Relaxed surfaces of Zn3CdSe4 (P21)

Miller indices refer to the conventional cell with roughly a = 10.7 Å, b = 6.7 Å, c = 10.7 Å, beta = 98.2°. A slab's termination, or an adsorbate's site, needn't be the most stable one. Unless it was free, the lattice is the bulk crystal's, which may come from another functional.

A (10-1) slab (8 Cd, 32 Se and 24 Zn atoms), relaxed in r2SCAN+rVV10:
64
Lattice="6.6676 0 0 0 14.0613 0 0 0 28.813" pbc="T T F"
Se 0.873 3.94 6.941
Se 3.964 6.542 7.109
Se 0.882 10.983 7.222
Se 4.218 13.489 7.259
Zn 3.03 4.462 7.747
Cd 6.419 6.114 7.721
Zn 3.119 11.467 7.838
Zn 6.454 12.983 7.854
Zn 3.411 0.55 9.249
Cd 0.053 2.926 9.209
Zn 3.371 7.563 9.218
Se 4.261 9.867 9.236
Se 0.938 0.436 9.325
Se 4.056 2.937 9.32
Zn 0.068 9.981 9.276
Se 0.916 7.68 9.467
Se 4.258 6.383 11.207
Se 4.273 13.659 11.35
Zn 3.378 4.097 11.386
Se 0.916 4.182 11.409
Zn 0.04 6.467 11.411
Se 0.737 11.137 11.356
Cd 3.381 11.173 11.372
Zn 0.055 13.504 11.382
Se 0.931 0.721 13.263
Zn 3.382 0.697 13.34
Zn 0.046 3.001 13.363
Se 4.247 2.996 13.399
Cd 3.367 7.545 13.389
Zn 0.041 9.939 13.369
Se 0.733 7.59 13.456
Se 4.282 10.003 13.523
Se 0.948 11.114 15.29
Se 0.913 4.06 15.414
Zn 3.38 4.055 15.45
Zn 3.375 11.178 15.444
Se 4.067 13.527 15.357
Cd 0.033 13.573 15.424
Se 4.265 6.335 15.55
Zn 0.048 6.359 15.473
Zn 3.374 0.589 17.402
Se 4.249 2.874 17.404
Zn 0.044 2.959 17.427
Zn 3.389 7.613 17.431
Cd 0.047 9.944 17.441
Se 0.939 7.458 17.463
Se 4.071 9.98 17.457
Se 0.924 0.673 17.607
Se 4.25 13.438 19.346
Se 0.722 4.119 19.493
Se 4.272 6.62 19.488
Zn 3.402 11.136 19.537
Cd 3.387 4.13 19.604
Zn 0.077 6.506 19.564
Se 0.927 11.25 19.577
Zn 0.037 13.554 19.595
Zn 3.12 8.134 20.959
Zn 6.453 9.65 20.975
Cd 3.086 0.942 21.092
Zn 6.363 2.594 21.066
Se 0.884 7.628 21.554
Se 4.215 10.134 21.591
Se 0.63 0.513 21.704
Se 4.207 3.116 21.872

A (10-1) slab (8 Cd, 32 Se and 24 Zn atoms), relaxed in r2SCAN+rVV10:
64
Lattice="6.6676 0 0 0 14.0613 0 0 0 28.846" pbc="T T F"
Se 4.212 6.403 7.053
Se 0.63 11.075 7.138
Se 4.228 13.824 7.151
Se 0.879 4.05 7.251
Cd 3.058 11.624 7.744
Zn 6.418 6.045 7.828
Zn 6.409 13.178 7.798
Zn 3.137 4.452 7.85
Se 0.926 0.688 9.207
Zn 3.409 0.665 9.242
Zn 0.029 9.99 9.22
Zn 0.073 2.998 9.275
Cd 3.379 7.534 9.262
Se 4.252 2.979 9.406
Se 0.723 7.606 9.384
Se 4.252 10.019 9.423
Se 0.933 11.084 11.22
Se 4.068 13.514 11.309
Se 0.913 4.063 11.361
Zn 3.384 4.07 11.434
Zn 0.046 6.371 11.417
Zn 3.369 11.158 11.393
Cd 0.044 13.558 11.4
Se 4.255 6.363 11.493
Se 4.266 2.857 13.35
Zn 3.38 0.58 13.364
Zn 0.05 2.972 13.384
Se 0.942 7.465 13.398
Zn 3.385 7.626 13.396
Cd 0.034 9.932 13.397
Se 4.067 9.979 13.411
Se 0.939 0.692 13.555
Se 4.273 13.419 15.291
Se 0.733 4.133 15.435
Cd 3.368 4.18 15.449
Zn 0.051 6.486 15.45
Se 4.276 6.647 15.448
Zn 3.384 11.14 15.462
Se 0.932 11.255 15.496
Zn 0.046 13.532 15.482
Cd 3.378 0.554 17.446
Se 0.921 7.749 17.353
Zn 3.38 7.741 17.429
Zn 0.05 10.042 17.412
Se 0.734 0.597 17.537
Zn 0.035 2.954 17.453
Se 4.247 10.049 17.485
Se 4.267 3.028 17.626
Se 0.918 4.093 19.423
Se 0.918 11.132 19.44
Se 4.057 6.506 19.462
Zn 3.363 4.122 19.626
Cd 0.045 6.578 19.584
Zn 3.407 11.114 19.571
Zn 0.075 13.447 19.604
Se 4.26 13.424 19.639
Zn 3.075 0.934 21.048
Zn 3.084 8.067 21.018
Zn 6.471 9.66 20.996
Cd 6.391 2.488 21.102
Se 4.213 10.062 21.595
Se 0.895 0.288 21.695
Se 3.963 3.037 21.708
Se 0.878 7.709 21.793

A (100) slab (4 Cd, 16 Se and 12 Zn atoms), relaxed in r2SCAN+rVV10 with the first 12 atoms held:
32
Lattice="6.6676 0 0 0 10.758 0 0 0 24.2645" pbc="T T F"
Se 0.69 9.608 10.329
Cd 3.325 9.613 10.274
Cd 6.657 3.492 11.141
Se 4.022 3.445 11.162
Zn 3.331 5.733 11.66
Se 0.888 5.909 11.681
Zn 6.655 10.349 12.556
Se 4.227 10.484 12.581
Se 0.893 1.809 12.941
Zn 3.322 1.944 12.966
Se 4.222 6.384 13.841
Zn 6.665 6.56 13.862
Se 4.137 4.136 7.129
Se 0.827 6.568 7.653
Zn 6.369 4.486 7.803
Zn 3.06 5.959 8.158
Se 4.111 0.364 8.275
Se 0.891 2.615 8.781
Zn 3.421 2.593 8.884
Zn 6.303 0.58 9.029
Zn 0.024 7.279 9.821
Se 4.22 7.163 9.893
Se 0.691 8.868 14.344
Cd 3.354 8.82 14.461
Zn 2.955 4.79 15.105
Se 4.052 2.664 15.21
Cd 0.088 2.804 15.299
Se 0.786 5.271 15.78
Zn 6.359 10.113 16.166
Zn 3.008 0.851 16.454
Se 4.155 9.577 16.834
Se 0.802 1.148 17.222

A (101) slab (8 Cd, 32 Se and 24 Zn atoms), relaxed in r2SCAN+rVV10 with the first 32 atoms held:
64
Lattice="6.6676 0 0 0 16.2417 0 0 0 26.3138" pbc="T T F"
Se 0.888 2.896 10.68
Zn 3.336 3.026 10.7
Se 0.888 7.235 10.724
Zn 3.331 7.088 10.823
Se 0.688 11.211 10.831
Zn 3.341 15.238 10.812
Cd 3.323 11.189 10.878
Se 0.898 15.202 10.971
Se 4.232 1.039 11.802
Se 4.022 5.031 11.942
Cd 6.657 5.052 11.895
Zn 6.665 9.154 11.95
Zn 0.007 1.003 11.961
Se 4.222 9.007 12.049
Zn 0.002 13.215 12.073
Se 4.221 13.345 12.093
Se 0.888 9.224 14.221
Se 0.69 1.008 14.314
Cd 3.325 0.977 14.27
Zn 3.322 5.074 14.288
Zn 3.338 9.136 14.328
Se 0.893 4.955 14.358
Se 0.875 13.191 14.369
Zn 3.34 13.188 14.371
Se 4.227 3.143 15.446
Se 4.209 11.15 15.434
Zn 0.007 11.153 15.433
Zn 6.655 3.025 15.516
Se 4.023 7.091 15.489
Cd 6.658 7.122 15.534
Zn 0.004 15.205 15.475
Se 4.222 15.116 15.583
Se 0.756 1.121 7.021
Se 0.491 9.138 7.126
Se 0.74 13.076 7.084
Se 0.761 5.103 7.221
Cd 2.926 9.121 7.774
Zn 2.921 13.218 7.845
Zn 2.923 1.069 7.857
Zn 2.973 5.038 7.929
Zn 0.102 3.045 8.337
Se 4.216 3.033 8.399
Zn 0.074 7.118 8.394
Zn 0.069 11.162 8.417
Se 4.223 11.288 8.376
Cd 0.089 15.238 8.42
Se 4.224 6.996 8.534
Se 4.041 15.254 8.459
Se 0.89 11.024 17.718
Zn 3.42 11.129 17.791
Se 0.898 15.325 17.764
Se 0.707 3.053 17.865
Zn 3.424 7.118 17.899
Zn 3.419 15.163 17.924
Cd 3.411 3.045 17.982
Se 0.891 7.07 18.043
Zn 6.261 0.99 18.413
Zn 6.309 9.086 18.386
Cd 6.268 13.171 18.446
Zn 6.258 5.1 18.487
Se 4.084 9.158 19.038
Se 3.843 13.106 19.14
Se 4.1 0.846 19.239
Se 4.079 5.225 19.27

A (10-2) slab (12 Cd, 48 Se and 36 Zn atoms), relaxed in r2SCAN+rVV10:
96
Lattice="6.6676 0 0 0 22.5776 0 0 0 29.7557" pbc="T T F"
Se 0.857 3.41 7.135
Se 0.837 22.148 7.562
Zn 3.104 3.576 7.837
Se 4.205 5.669 7.783
Se 0.827 17.984 8.046
Zn 6.414 5.068 8.384
Zn 2.998 22.201 8.418
Zn 0.154 1.617 8.623
Se 4.268 1.645 8.734
Se 0.862 13.861 8.78
Zn 2.938 18.152 8.987
Cd 0.128 20.23 9.185
Se 4.094 20.24 9.307
Se 0.606 10.02 9.452
Zn 2.989 14.171 9.658
Cd 0.13 16.164 9.788
Se 4.098 16.279 9.973
Cd 3.365 5.954 10.24
Cd 3.005 10.196 10.23
Se 0.717 6.001 10.378
Zn 0.144 12.22 10.404
Se 4.301 12.411 10.634
Se 0.921 1.974 10.967
Zn 3.393 1.973 11.036
Zn 0.036 8.316 11.048
Se 4.267 8.204 11.291
Zn 3.379 20.577 11.649
Se 0.927 20.599 11.715
Zn 0.058 4.116 11.826
Se 4.266 4.079 11.909
Se 0.927 16.643 12.31
Zn 3.385 16.604 12.323
Se 4.274 0.141 12.384
Zn 0.065 0.201 12.429
Se 0.939 12.746 12.709
Zn 3.391 12.701 12.917
Se 4.277 18.764 13.013
Zn 0.064 18.785 13.104
Se 0.94 8.571 13.309
Zn 3.369 8.585 13.527
Zn 0.072 14.818 13.687
Se 4.267 14.828 13.771
Se 0.95 4.415 14.071
Zn 3.391 4.573 14.137
Cd 0.048 10.836 14.282
Se 4.075 10.805 14.318
Se 0.738 0.557 14.765
Cd 3.371 0.604 14.82
Cd 0.038 6.721 14.936
Se 4.072 6.769 14.991
Se 0.742 19.098 15.438
Cd 3.382 19.068 15.474
Zn 0.057 2.753 15.618
Se 4.283 2.911 15.685
Se 0.934 15.076 15.985
Zn 3.406 15.085 16.069
Zn 0.035 21.318 16.229
Se 4.274 21.332 16.446
Se 0.944 11.139 16.743
Zn 3.398 11.119 16.651
Zn 0.058 17.203 16.838
Se 4.273 17.157 17.047
Zn 3.399 7.125 17.327
Se 0.94 7.185 17.371
Zn 0.051 13.3 17.432
Se 4.261 13.26 17.446
Se 0.932 3.247 17.846
Zn 3.391 3.21 17.929
Se 4.261 9.304 18.041
Zn 0.045 9.326 18.106
Se 0.933 21.699 18.465
Zn 0.059 5.353 18.72
Zn 3.37 21.587 18.708
Se 4.255 5.352 18.789
Se 0.967 17.492 19.122
Se 4.051 1.324 19.377
Zn 3.477 17.683 19.352
Cd 0.031 1.372 19.516
Cd 6.339 19.707 19.526
Se 0.764 13.624 19.783
Cd 3.464 13.739 19.968
Zn 6.323 15.732 20.097
Se 3.94 19.883 20.304
Se 0.76 9.663 20.448
Cd 3.462 9.673 20.57
Zn 6.272 11.751 20.769
Se 0.934 5.68 21.022
Se 4.196 16.042 20.975
Zn 3.488 5.708 21.133
Zn 6.332 7.703 21.338
Zn 3.08 2.257 21.372
Se 4.16 11.919 21.709
Zn 6.438 3.75 21.919
Se 0.871 1.656 21.973
Se 4.171 7.755 22.193
Se 4.191 3.916 22.62

A (20-1) slab (12 Cd, 48 Se and 36 Zn atoms), relaxed in r2SCAN+rVV10:
96
Lattice="6.6676 0 0 0 22.6249 0 0 0 29.6196" pbc="T T F"
Se 4.192 7.907 7.131
Se 3.914 11.93 7.577
Zn 6.418 7.627 7.853
Se 0.871 5.545 7.96
Se 4.165 15.787 8.138
Cd 6.328 11.798 8.317
Zn 3.111 6.211 8.375
Zn 3.463 9.766 8.543
Se 0.952 9.566 8.648
Se 4.157 20.024 8.78
Zn 6.312 15.797 9.013
Zn 3.472 13.707 9.175
Se 0.949 13.818 9.341
Se 3.914 1.297 9.372
Zn 6.313 19.779 9.597
Cd 3.459 17.706 9.77
Se 0.761 17.686 9.986
Cd 6.336 1.261 10.103
Se 4.25 5.16 10.224
Zn 0.051 5.319 10.226
Zn 3.452 21.739 10.338
Se 0.944 21.634 10.355
Zn 0.069 9.337 10.942
Se 4.282 9.485 10.863
Zn 3.362 2.969 11.005
Se 0.919 3.238 11.225
Se 4.261 13.387 11.522
Zn 0.063 13.384 11.603
Cd 3.395 7.158 11.74
Se 0.747 7.129 11.76
Se 0.947 11.205 12.259
Zn 3.404 11.232 12.322
Zn 0.051 17.255 12.321
Se 4.265 17.301 12.297
Se 4.079 21.35 12.717
Cd 0.059 21.328 12.854
Zn 3.408 15.13 13.03
Se 0.936 15.114 13.112
Se 4.266 2.635 13.283
Zn 0.042 2.792 13.471
Zn 3.413 19.17 13.619
Se 0.964 19.02 13.729
Zn 0.046 6.743 14.068
Zn 3.402 0.547 14.218
Se 4.288 6.855 14.175
Se 0.947 0.686 14.337
Se 4.076 10.803 14.65
Cd 0.041 10.874 14.712
Cd 3.375 4.504 14.907
Se 0.742 4.575 14.97
Se 4.28 14.692 15.282
Se 0.954 8.523 15.445
Zn 0.069 14.83 15.402
Zn 3.38 8.635 15.552
Se 4.298 18.982 15.891
Zn 0.079 18.833 16
Zn 3.376 12.586 16.149
Se 0.933 12.743 16.336
Se 4.27 0.263 16.507
Zn 0.074 0.248 16.589
Cd 3.393 16.674 16.766
Se 0.745 16.652 16.902
Zn 0.071 4.146 17.298
Se 0.931 20.701 17.322
Zn 3.385 20.747 17.299
Se 4.281 4.173 17.361
Cd 0.061 8.219 17.879
Se 4.081 8.248 17.86
Zn 3.397 1.994 18.016
Se 0.927 1.99 18.098
Se 4.253 12.139 18.395
Zn 0.028 12.409 18.615
Zn 3.403 6.041 18.677
Se 0.948 5.892 18.757
Zn 0.118 16.264 19.281
Se 4.278 16.369 19.265
Zn 3.385 10.058 19.393
Se 0.916 10.218 19.396
Cd 3.002 14.117 19.516
Se 4.095 20.316 19.633
Cd 0.125 20.297 19.85
Zn 2.979 18.224 20.023
Se 0.581 14.08 20.248
Se 4.283 1.559 20.278
Zn 0.138 1.671 20.445
Zn 2.978 22.206 20.606
Se 0.823 17.978 20.84
Se 4.286 5.811 20.972
Zn 0.129 5.612 21.077
Zn 6.444 9.166 21.244
Cd 2.994 3.58 21.303
Se 0.831 22.215 21.482
Se 4.205 9.832 21.66
Zn 3.085 7.751 21.766
Se 0.58 3.448 22.042
Se 0.858 7.471 22.488

A (102) slab (12 Cd, 48 Se and 36 Zn atoms), relaxed in r2SCAN+rVV10 with the first 45 atoms held:
96
Lattice="6.6676 0 0 0 25.3357 0 0 0 29.2375" pbc="T T F"
Se 0.888 2.587 11.714
Zn 3.336 2.717 11.697
Se 4.227 19.75 11.717
Zn 6.655 19.656 11.817
Se 4.022 4.988 12.334
Cd 6.657 4.995 12.283
Se 0.875 13.5 12.402
Zn 3.34 13.498 12.404
Zn 0.004 15.742 12.905
Zn 3.341 24.212 12.923
Se 4.222 15.687 13.033
Se 0.898 24.222 13.086
Se 4.232 1.114 13.307
Se 0.888 9.649 13.36
Zn 0.007 1.123 13.47
Zn 3.338 9.593 13.488
Zn 0.007 11.838 13.989
Se 4.209 11.835 13.991
Se 0.688 20.348 14.059
Cd 3.323 20.341 14.11
Zn 3.322 5.68 14.576
Se 0.893 5.585 14.676
Zn 0.002 22.619 14.696
Se 4.221 22.749 14.679
Se 0.888 16.499 15.059
Se 4.023 7.951 15.17
Cd 6.658 7.993 15.205
Zn 3.331 16.385 15.196
Cd 3.325 1.739 15.695
Se 0.69 1.781 15.73
Zn 6.665 18.682 15.704
Se 4.222 18.569 15.841
Se 4.227 4.147 16.224
Se 0.888 12.318 16.221
Zn 3.336 12.449 16.204
Zn 6.655 4.052 16.324
Se 4.022 14.719 16.841
Cd 6.657 14.727 16.79
Se 0.875 23.232 16.909
Zn 3.34 23.23 16.911
Zn 0.004 0.138 17.412
Zn 3.341 8.608 17.43
Se 4.222 0.083 17.54
Se 0.898 8.618 17.593
Se 4.232 10.846 17.814
Se 0.811 18.024 7.079
Se 3.906 20.716 7.71
Zn 2.977 18.539 7.835
Cd 6.326 20.021 8.17
Se 0.767 14.331 8.371
Se 0.83 25.187 8.69
Se 4.223 16.679 8.779
Zn 0.087 16.579 8.905
Zn 2.984 14.643 8.99
Se 4.146 2.211 9.45
Se 0.517 10.553 9.389
Zn 3.025 0.122 9.542
Zn 6.382 1.567 9.864
Zn 3.326 21.26 9.996
Cd 2.938 10.714 10.079
Zn 0.091 12.821 10.143
Se 4.231 12.972 10.178
Se 0.877 21.189 10.163
Se 0.767 6.693 10.42
Cd 0.012 23.633 10.643
Se 4.018 23.546 10.657
Zn 0.09 8.916 11.126
Zn 2.946 6.814 11.211
Cd 3.326 17.349 11.207
Se 0.679 17.362 11.197
Se 4.234 8.832 11.324
Zn 0.009 10.844 17.947
Se 0.895 19.408 17.878
Zn 6.315 21.451 17.945
Zn 3.415 19.36 18.046
Se 0.681 4.719 18.585
Se 4.093 21.628 18.602
Cd 3.336 4.667 18.674
Zn 3.413 15.476 19.137
Se 4.211 7.119 19.159
Se 0.902 15.342 19.212
Cd 6.268 17.582 19.2
Zn 3.081 1.268 19.305
Zn 0.017 7.016 19.25
Se 0.814 0.703 19.65
Zn 6.363 2.784 19.652
Se 3.836 17.773 19.825
Se 0.714 11.511 20.213
Cd 3.423 11.627 20.251
Zn 6.273 13.634 20.261
Se 4.165 2.987 20.504
Zn 3.049 8.2 20.978
Se 4.102 14.037 20.966
Zn 6.324 9.621 21.328
Se 0.82 7.56 21.468
Se 4.137 9.928 22.149
